Relaxed structures from a DFT study of a free-standing (100) film of 4 cation layers cut from rutile (P42/mnm) SnO2; bare

They can include metastable forms, forms that only their symmetry keeps from distorting, and reference structures, such as a clean host or a free molecule. Many lattices were held, and may come from another functional. Learned potentials proposed many of the starting structures, and made any amorphous part.

A film (8 O and 4 Sn atoms), relaxed in r2SCAN+rVV10:
12
Lattice="3.2005 0 0 0 4.7479 0 0 0 23.2" pbc="T T F"
O 1.597 3.995 6.995
Sn 3.198 4.628 8.013
O 1.597 1.011 8.845
O 3.197 3.309 9.55
Sn 1.597 2.316 10.413
O 3.197 1.356 11.295
O 1.597 3.73 11.906
Sn 3.197 4.689 12.789
O 1.597 0.936 13.651
O 3.197 3.385 14.356
Sn 1.596 2.253 15.189
O 3.197 1.618 16.205
